Relaxed point defects in As7In8Te2Cs (P-4m2)

Each is one defect in a periodic cell, named by the atoms that it adds and removes. Nearby atoms may have rearranged, and its site needn't be the most stable one. Unless it was free, the lattice is the bulk crystal's, which may come from another functional.

Cs in place of one As atom (As34Cs6In40Te10, charge -3, atomic moments summing to 0.6 μB), relaxed in r2SCAN:
90
Lattice="-8.709 4.3545 0 4.3545 8.709 0 0 4.3545 -29.4766" pbc="T T T"
As -4.433 8.709 -29.455
As 0.166 13.15 -29.447
As 0.028 9.058 -29.317
As -4.306 12.899 -29.345
In -7.026 8.772 -28.28
In -2.237 8.738 -27.975
In 2.636 13.157 -27.942
In 2.253 8.836 -27.786
In -2.052 12.924 -27.789
As -6.531 10.857 -26.452
As -2.15 15.298 -26.45
As -2.167 6.604 -26.377
As -2.129 10.792 -26.28
As 2.254 11.001 -26.304
In -4.37 6.547 -24.928
In 0.037 6.577 -24.929
In -4.395 10.893 -24.901
In -4.253 15.223 -24.872
In 0.084 10.854 -24.836
As 0.037 4.38 -23.379
As -4.347 8.714 -23.355
As 0.027 13.078 -23.366
As 0.037 8.686 -23.31
As -4.333 13.054 -23.335
In -2.141 4.357 -21.896
In -6.519 8.725 -21.872
In -2.172 8.705 -21.877
In -2.144 13.056 -21.874
In 2.211 8.707 -21.837
As -6.52 6.535 -20.35
As -2.165 6.526 -20.346
As -6.511 10.884 -20.318
As -2.16 10.88 -20.34
As 2.197 10.898 -20.339
In -4.345 6.526 -18.859
In 0.016 10.882 -18.854
In -4.336 15.24 -18.85
In 0.007 6.532 -18.849
In -4.331 10.88 -18.841
Te -0.032 4.354 -17.07
Te -4.372 8.699 -17.069
Te -0.028 8.709 -17.073
Te -4.382 13.063 -17.071
Te -0.036 13.057 -17.077
Cs -2.237 6.518 -14.751
Cs -6.584 6.534 -14.749
Cs 2.128 6.526 -14.749
Cs -2.236 10.879 -14.744
Cs 2.125 10.891 -14.746
Te -0.097 8.697 -12.453
Te -4.441 4.351 -12.438
Te -0.072 4.358 -12.42
Te -4.444 8.705 -12.434
Te -4.441 13.071 -12.447
In -2.263 4.346 -10.656
In -2.267 8.721 -10.659
In 2.078 8.688 -10.679
In -2.268 13.082 -10.664
In -6.61 8.698 -10.634
As -2.28 6.535 -9.185
As 2.101 6.531 -9.161
As -2.308 10.907 -9.181
As 2.057 10.857 -9.191
As -6.627 6.523 -9.141
In -0.095 6.516 -7.669
In -0.13 10.92 -7.672
In -0.131 2.09 -7.648
In -4.434 6.555 -7.616
In -4.451 10.895 -7.584
As -0.194 4.304 -6.256
As -0.227 8.726 -6.243
As -4.464 4.368 -6.15
As -4.503 8.71 -6.109
As -4.489 13.042 -6.063
In -6.786 8.624 -4.692
In 1.867 8.734 -4.671
In -2.294 4.337 -4.603
In -6.592 4.351 -4.558
In -2.313 8.714 -4.575
As 1.901 6.435 -3.328
As -1.972 2.204 -3.149
As -2.252 6.531 -3.102
As -6.599 6.551 -3.063
As -2.046 10.857 -3.082
Cs 3.818 8.305 -1.752
In -4.377 6.483 -1.555
In -0.047 6.68 -1.614
In 0.253 10.961 -1.636
In 0.899 2.361 -0.608
In -2.744 10.667 -0.418

In in place of one Te atom (As35Cs5In41Te9, charge +1), relaxed in r2SCAN:
90
Lattice="-8.709 4.3545 0 4.3545 8.709 0 0 4.3545 -29.4766" pbc="T T T"
In -6.541 8.702 -27.983
In -2.184 8.709 -27.978
In 2.168 8.715 -27.981
In -2.191 13.062 -27.974
In 2.161 13.071 -27.983
As -2.209 6.533 -26.457
As -6.55 10.885 -26.479
As -2.192 10.882 -26.458
As 2.169 10.897 -26.467
As -2.19 15.239 -26.457
In -0.02 6.521 -24.984
In -4.381 10.876 -24.973
In -0.006 10.904 -24.967
In -4.369 15.245 -24.958
In -4.38 6.54 -24.935
As -0.02 8.707 -23.488
As -4.365 13.051 -23.461
As -0.01 4.36 -23.44
As -4.431 8.723 -23.417
As -0.021 13.067 -23.416
In 2.152 8.651 -21.996
In -2.201 8.754 -22.014
In -2.182 4.37 -21.944
In -6.597 8.708 -21.866
In -2.213 13.071 -21.932
As -2.152 6.609 -20.472
As 2.22 10.829 -20.491
As -6.616 6.5 -20.357
As -6.594 10.911 -20.358
As -2.208 10.885 -20.417
In -4.349 6.626 -19.021
In 0.034 10.846 -19.036
In -4.381 10.822 -18.904
In -0.038 6.727 -18.786
In -4.408 15.04 -18.77
In -0.973 4.357 -17.691
Te 0.482 13.097 -17.241
Te -4.603 8.657 -17.12
Te -0.005 8.895 -17.06
Te -4.163 12.9 -17.042
Cs 2.151 6.558 -14.682
Cs -6.516 6.47 -14.638
Cs -2.202 6.68 -14.601
Cs 2.214 10.788 -14.551
Cs -2.157 10.864 -14.611
Te -4.349 4.358 -12.36
Te -0.002 4.358 -12.395
Te -4.369 8.727 -12.343
Te 0.009 8.703 -12.312
Te -4.348 13.035 -12.327
In -2.171 4.355 -10.591
In -6.548 8.71 -10.583
In -2.19 8.713 -10.564
In -2.165 13.06 -10.566
In 2.191 8.701 -10.545
As -6.537 6.535 -9.08
As -2.179 6.526 -9.08
As 2.166 6.518 -9.063
As -2.176 10.886 -9.065
As 2.181 10.895 -9.076
In -0.002 2.176 -7.554
In -4.358 6.53 -7.562
In -4.359 10.88 -7.553
In 0.004 10.885 -7.554
In -0.011 6.528 -7.55
As -4.36 4.355 -6.055
As -4.355 8.704 -6.053
As -0.002 8.709 -6.052
As -4.36 13.061 -6.054
As -0.005 4.35 -6.048
In -6.536 4.352 -4.54
In -2.184 4.352 -4.538
In -6.534 8.706 -4.539
In -2.18 8.708 -4.537
In 2.174 8.706 -4.537
As -2.183 2.175 -3.031
As -6.537 6.53 -3.031
As -2.183 6.53 -3.031
As 2.172 6.529 -3.031
As -2.183 10.886 -3.031
In -0.004 2.176 -1.522
In -4.36 6.532 -1.52
In -0.007 6.53 -1.522
In -4.362 10.887 -1.521
In -0.006 10.886 -1.521
As -4.362 4.354 -0.009
As -0.009 4.354 -0.009
As -4.363 8.711 -0.009
As -0.016 8.708 -0.01
As 4.343 8.71 -0.008

In in place of one Te atom (As35Cs5In41Te9, charge -1), relaxed in r2SCAN:
90
Lattice="-8.709 4.3545 0 4.3545 8.709 0 0 4.3545 -29.4766" pbc="T T T"
In -6.54 8.706 -27.972
In -2.181 8.705 -27.967
In 2.167 8.713 -27.97
In -2.189 13.066 -27.966
In 2.165 13.066 -27.975
As -2.194 6.527 -26.467
As -6.55 10.886 -26.48
As -2.187 10.884 -26.474
As 2.177 10.893 -26.474
As -2.181 15.244 -26.465
In -4.372 10.881 -24.959
In -0.002 10.899 -24.955
In -4.364 6.535 -24.925
In -0.014 6.51 -24.946
In -4.359 15.25 -24.938
As -0.013 8.709 -23.489
As -4.361 13.054 -23.47
As 0.002 4.35 -23.425
As -4.384 8.723 -23.438
As -0.01 13.061 -23.436
In -2.179 8.741 -21.956
In 2.157 8.672 -21.963
In -2.188 4.363 -21.9
In -6.538 8.687 -21.86
In -2.203 13.076 -21.921
As -2.104 6.591 -20.461
As 2.259 10.836 -20.487
As -6.592 6.491 -20.365
As -6.592 10.899 -20.411
As -2.162 10.9 -20.41
In -4.307 6.552 -19.024
In 0.098 10.87 -18.986
In -4.387 10.877 -18.948
In -0.013 6.335 -18.746
In -4.403 15.431 -18.723
Te -4.655 8.667 -17.192
Te -0.078 8.781 -17.186
Te -4.252 12.987 -17.161
Te 0.608 13.098 -17.228
In -0.495 4.368 -16.785
Cs -2.166 10.9 -14.872
Cs -6.573 6.463 -14.805
Cs 2.084 6.567 -14.834
Cs -2.286 6.753 -14.649
Cs 2.116 10.687 -14.646
Te -0.031 4.346 -12.374
Te -4.38 4.356 -12.355
Te -0.042 8.701 -12.287
Te -4.417 8.758 -12.328
Te -4.368 13.028 -12.327
In -2.189 4.355 -10.609
In -6.602 8.715 -10.587
In -2.242 8.716 -10.569
In 2.164 8.702 -10.569
In -2.187 13.061 -10.585
As -6.554 6.532 -9.077
As -2.202 6.526 -9.078
As 2.15 6.529 -9.059
As -2.196 10.892 -9.061
As 2.165 10.892 -9.079
In -0.017 2.175 -7.567
In -4.375 6.527 -7.57
In -0.028 6.536 -7.562
In -4.376 10.886 -7.56
In -0.01 10.885 -7.567
As -4.367 4.353 -6.056
As -0.014 4.353 -6.057
As -4.365 8.704 -6.058
As -0.014 8.713 -6.053
As -4.369 13.063 -6.053
In -6.542 4.352 -4.543
In -2.189 4.351 -4.543
In -6.542 8.706 -4.547
In -2.19 8.709 -4.541
In 2.165 8.706 -4.542
As -2.187 2.175 -3.036
As -6.538 6.531 -3.038
As -2.186 6.53 -3.039
As 2.167 6.528 -3.038
As -2.187 10.886 -3.035
In -0.006 2.176 -1.521
In -4.36 6.532 -1.517
In -0.01 6.531 -1.52
In -4.365 10.886 -1.519
In -0.009 10.887 -1.517
As -4.36 4.355 -0.014
As -0.007 4.354 -0.018
As -4.363 8.71 -0.015
As -0.014 8.708 -0.018
As 4.345 8.709 -0.018

In in place of one As atom (As34Cs5In41Te10, charge -2), relaxed in r2SCAN:
90
Lattice="-8.709 4.3545 0 4.3545 8.709 0 0 4.3545 -29.4766" pbc="T T T"
As -4.301 8.674 -29.445
As -0.05 13.104 -29.446
In -2.119 8.708 -27.966
In 2.177 8.71 -27.959
In -2.231 13.069 -27.964
In -6.505 8.689 -27.933
In 2.152 13.091 -27.931
As -2.211 6.563 -26.379
As -6.495 10.897 -26.399
As -2.175 10.887 -26.423
As 2.143 10.877 -26.402
As -2.14 15.216 -26.381
In -4.353 6.531 -24.863
In 0.007 6.532 -24.943
In -4.343 10.914 -24.904
In -0.007 10.854 -24.903
In -4.358 15.238 -24.946
As 0 4.353 -23.401
As -4.365 8.731 -23.364
As -0.012 8.684 -23.365
As 0.014 13.039 -23.366
As -4.34 13.086 -23.368
In -2.163 4.344 -21.885
In -6.545 8.718 -21.888
In -2.188 8.702 -21.877
In 2.179 8.709 -21.894
In -2.165 13.069 -21.881
As -6.527 6.54 -20.357
As -2.181 6.522 -20.355
As -6.536 10.892 -20.357
As -2.177 10.886 -20.357
As 2.185 10.88 -20.354
In -4.355 6.53 -18.856
In -0.002 6.536 -18.861
In -4.355 10.887 -18.862
In 0.003 10.886 -18.864
In -4.348 15.237 -18.858
Te 0 4.356 -17.09
Te -4.354 8.71 -17.086
Te -0.003 8.711 -17.088
Te -4.356 13.062 -17.083
Te -0.003 13.058 -17.086
Cs -6.536 6.535 -14.737
Cs -2.178 6.535 -14.744
Cs 2.176 6.531 -14.736
Cs -2.18 10.885 -14.732
Cs 2.178 10.886 -14.735
Te -4.356 4.359 -12.395
Te -0.002 4.355 -12.396
Te -4.354 8.71 -12.394
Te -0.004 8.709 -12.394
Te -4.358 13.065 -12.391
In -2.179 4.354 -10.618
In -6.534 8.708 -10.624
In -2.18 8.71 -10.615
In 2.171 8.705 -10.618
In -2.177 13.066 -10.62
As -6.547 6.535 -9.124
As -2.179 6.531 -9.119
As 2.188 6.527 -9.124
As -2.169 10.891 -9.121
As 2.166 10.883 -9.123
In -0.017 2.166 -7.59
In -4.368 6.545 -7.602
In 0.009 6.522 -7.603
In -4.342 10.899 -7.589
In 0 10.888 -7.576
As -0.021 4.346 -6.112
As -4.387 4.375 -6.107
As -4.336 8.72 -6.111
As 0.028 8.692 -6.106
As -4.357 13.064 -6.077
In -2.209 4.38 -4.585
In -6.534 8.711 -4.606
In -2.148 8.689 -4.582
In -6.54 4.352 -4.525
In 2.181 8.713 -4.525
As -2.189 2.229 -3.09
As 2.167 6.498 -3.086
As -6.52 6.569 -3.087
As -2.166 10.838 -3.086
As -2.176 6.533 -3.047
In -0.004 2.228 -1.535
In -4.365 6.462 -1.515
In 0.015 6.606 -1.513
In -4.35 10.836 -1.53
In 0.001 10.889 -1.531
In 0 0.002 -0.015
As 0.03 4.434 -0.029
As -4.381 8.63 -0.026

In in place of one As atom (As34Cs5In41Te10, charge -1, atomic moments summing to 0.6 μB), relaxed in r2SCAN:
90
Lattice="-8.709 4.3545 0 4.3545 8.709 0 0 4.3545 -29.4766" pbc="T T T"
As 0.033 8.841 -29.471
As -4.385 12.931 -29.463
In -6.407 8.692 -28.002
In 2.049 13.07 -28.001
In -2.107 8.716 -27.933
In 2.175 8.708 -27.931
In -2.24 13.062 -27.931
As -2.192 6.527 -26.421
As -6.508 10.868 -26.426
As -2.175 10.887 -26.405
As 2.154 10.9 -26.423
As -2.153 15.243 -26.412
In -4.349 6.53 -24.897
In 0.007 6.511 -24.944
In -4.354 10.901 -24.901
In 0.001 10.873 -24.897
In -4.356 15.261 -24.945
As 0.001 4.353 -23.392
As -4.359 8.715 -23.384
As -0.002 8.682 -23.397
As -4.349 13.089 -23.397
As 0.011 13.057 -23.38
In -2.168 4.351 -21.88
In -6.537 8.709 -21.886
In -2.176 8.7 -21.892
In 2.179 8.708 -21.901
In -2.174 13.067 -21.892
As -6.528 6.532 -20.368
As -2.176 6.529 -20.365
As -6.529 10.89 -20.372
As -2.174 10.884 -20.378
As 2.181 10.879 -20.369
In -4.354 6.53 -18.863
In 0.005 6.535 -18.866
In -4.35 10.885 -18.873
In 0.002 10.885 -18.87
In -4.351 15.237 -18.864
Te 0.002 4.355 -17.104
Te -4.355 8.711 -17.102
Te -0.002 8.711 -17.1
Te -4.353 13.059 -17.101
Te 0.001 13.057 -17.101
Cs -6.534 6.534 -14.736
Cs -2.179 6.534 -14.742
Cs 2.177 6.531 -14.734
Cs -2.18 10.885 -14.735
Cs 2.18 10.885 -14.736
Te -4.356 4.36 -12.38
Te -0.002 4.357 -12.378
Te -4.352 8.712 -12.379
Te -0.003 8.71 -12.378
Te -4.358 13.065 -12.375
In -2.18 4.355 -10.611
In -6.532 8.71 -10.615
In -2.179 8.707 -10.607
In 2.172 8.709 -10.61
In -2.177 13.061 -10.611
As -6.536 6.533 -9.112
As -2.179 6.531 -9.101
As 2.178 6.531 -9.109
As -2.172 10.886 -9.105
As 2.168 10.888 -9.107
In -0.006 2.176 -7.595
In -4.363 6.539 -7.588
In 0.004 6.53 -7.588
In -4.351 10.894 -7.59
In -0.001 10.889 -7.572
As -4.387 4.367 -6.08
As -0.009 4.35 -6.094
As -4.347 8.718 -6.092
As 0.025 8.705 -6.08
As -4.355 13.067 -6.086
In -2.197 4.365 -4.583
In -6.532 8.71 -4.578
In -2.162 8.709 -4.576
In -6.557 4.36 -4.531
In 2.198 8.713 -4.535
As -2.169 2.211 -3.07
As -2.18 6.535 -3.068
As 2.182 6.517 -3.054
As -6.543 6.555 -3.05
As -2.195 10.865 -3.059
In 0 10.891 -1.56
In -0.013 2.309 -1.472
In -4.357 6.457 -1.541
In -0.002 6.608 -1.542
In -4.359 10.747 -1.47
In 0.002 0.003 -0.009
As -4.235 4.317 -0.006
As -0.118 8.752 -0.012

One Cs vacancy (As70Cs9In80Te20, charge -1), relaxed in r2SCAN:
179
Lattice="13.0635 -4.3545 0 4.3545 13.0635 0 4.3545 0 29.4766" pbc="T T T"
As 0 0.002 0.002
As 4.355 0 0.001
As 8.709 0 0.001
As 13.062 0 0.002
As 4.353 4.353 0.003
As 8.709 4.355 0.002
As 13.064 4.354 0.001
As 4.354 8.709 0.002
As 8.708 8.71 0.002
As 13.064 8.708 0.001
In 2.178 0.002 1.515
In 6.532 0 1.515
In 10.885 0.001 1.516
In 2.175 4.353 1.517
In 6.532 4.355 1.516
In 10.887 4.355 1.515
In 15.24 4.352 1.517
In 6.531 8.711 1.516
In 10.886 8.708 1.515
In 15.241 8.711 1.515
As 10.886 -2.176 3.028
As 2.177 2.177 3.029
As 6.532 2.177 3.027
As 10.886 2.178 3.026
As 15.239 2.176 3.029
As 6.53 6.533 3.027
As 10.886 6.532 3.027
As 15.242 6.532 3.025
As 6.533 10.889 3.027
As 10.886 10.886 3.026
In 8.707 -2.175 4.543
In 13.064 -2.175 4.546
In 4.355 2.177 4.544
In 8.71 2.177 4.543
In 13.061 2.176 4.545
In 4.353 6.532 4.545
In 8.708 6.534 4.543
In 13.065 6.532 4.541
In 4.355 10.888 4.542
In 8.71 10.888 4.544
As 4.355 0.001 6.054
As 8.708 0.001 6.055
As 13.064 0.001 6.056
As 4.354 4.355 6.054
As 8.709 4.355 6.051
As 13.065 4.355 6.05
As 4.353 8.711 6.052
As 8.709 8.71 6.054
As 13.066 8.71 6.052
As 17.421 8.709 6.053
In 2.179 -0.002 7.575
In 6.531 0.004 7.574
In 10.885 -0.002 7.574
In 15.242 0.004 7.576
In 6.533 4.351 7.572
In 10.887 4.356 7.567
In 15.239 4.352 7.572
In 6.531 8.713 7.572
In 10.889 8.71 7.569
In 15.244 8.714 7.571
As 10.901 -2.176 9.086
As 2.179 2.178 9.073
As 6.52 2.177 9.086
As 10.883 2.181 9.073
As 15.241 2.181 9.082
As 6.533 6.532 9.072
As 10.888 6.532 9.078
As 15.24 6.533 9.072
As 6.531 10.884 9.08
As 10.889 10.886 9.076
In 8.715 -2.17 10.589
In 13.083 -2.176 10.614
In 4.338 2.176 10.614
In 8.704 2.174 10.59
In 13.057 2.163 10.598
In 4.36 6.521 10.601
In 8.706 6.536 10.594
In 13.068 6.529 10.597
In 17.412 6.543 10.601
In 8.712 10.905 10.6
Te 4.314 -0.001 12.344
Te 13.11 0.005 12.341
Te 4.319 4.357 12.34
Te 8.702 4.351 12.349
Te 17.457 8.706 12.34
Te 8.713 0.002 12.355
Te 13.07 4.353 12.357
Te 17.42 4.356 12.354
Te 8.699 8.713 12.353
Te 13.075 8.716 12.351
Cs 11.033 -2.176 14.725
Cs 6.388 2.172 14.724
Cs 10.884 2.16 14.746
Cs 6.516 6.537 14.734
Cs 10.885 6.531 14.739
Cs 15.258 6.527 14.734
Cs 10.891 10.907 14.745
Cs 15.244 2.03 14.753
Cs 6.528 11.034 14.755
Te 4.358 0.041 17.144
Te 8.707 0.001 17.126
Te 13.06 -0.038 17.143
Te 4.36 4.306 17.137
Te 8.71 4.344 17.124
Te 13.066 4.346 17.132
Te 17.418 4.353 17.123
Te 8.705 8.718 17.129
Te 13.064 8.715 17.125
Te 17.411 8.753 17.136
In 6.521 -0.004 18.881
In 10.895 0.003 18.879
In 15.243 -0.02 18.865
In 10.882 4.349 18.887
In 15.247 4.35 18.889
In 6.519 4.357 18.879
In 6.528 8.712 18.889
In 10.888 8.713 18.884
In 15.255 8.701 18.881
In 19.591 8.728 18.865
As 10.884 -2.179 20.399
As 15.24 -2.178 20.408
As 6.535 2.178 20.401
As 10.889 2.176 20.409
As 15.243 2.163 20.392
As 6.535 6.533 20.405
As 10.884 6.531 20.402
As 15.238 6.527 20.407
As 19.596 6.544 20.392
As 10.886 10.885 20.408
In 13.059 -2.18 21.906
In 4.357 2.179 21.905
In 8.708 2.176 21.909
In 13.071 2.174 21.906
In 17.416 2.176 21.904
In 8.708 6.531 21.914
In 13.061 6.531 21.912
In 17.423 6.53 21.905
In 8.705 10.887 21.907
In 13.068 10.885 21.909
As 4.355 0.001 23.426
As 8.711 -0.001 23.429
As 13.063 -0.003 23.426
As 17.418 0.001 23.426
As 8.709 4.352 23.43
As 13.065 4.352 23.427
As 17.42 4.353 23.424
As 8.708 8.71 23.428
As 13.062 8.71 23.429
As 17.417 8.706 23.426
In 6.532 0 24.936
In 10.888 -0.001 24.937
In 15.241 0.001 24.935
In 6.529 4.355 24.936
In 10.887 4.354 24.938
In 15.244 4.354 24.935
In 19.595 4.353 24.936
In 10.886 8.71 24.939
In 15.241 8.705 24.936
In 19.595 8.709 24.934
As 10.888 -2.18 26.452
As 15.24 -2.177 26.451
As 6.531 2.178 26.452
As 10.888 2.176 26.454
As 15.242 2.177 26.452
As 6.532 6.531 26.454
As 10.885 6.532 26.454
As 15.242 6.53 26.454
As 19.597 6.532 26.451
As 10.887 10.887 26.454
In 13.064 -2.178 27.965
In 17.417 -2.176 27.963
In 8.709 2.176 27.963
In 13.066 2.178 27.965
In 17.418 2.176 27.965
In 8.708 6.531 27.967
In 13.064 6.532 27.965
In 17.42 6.53 27.963
In 8.71 10.887 27.965
In 13.065 10.886 27.964
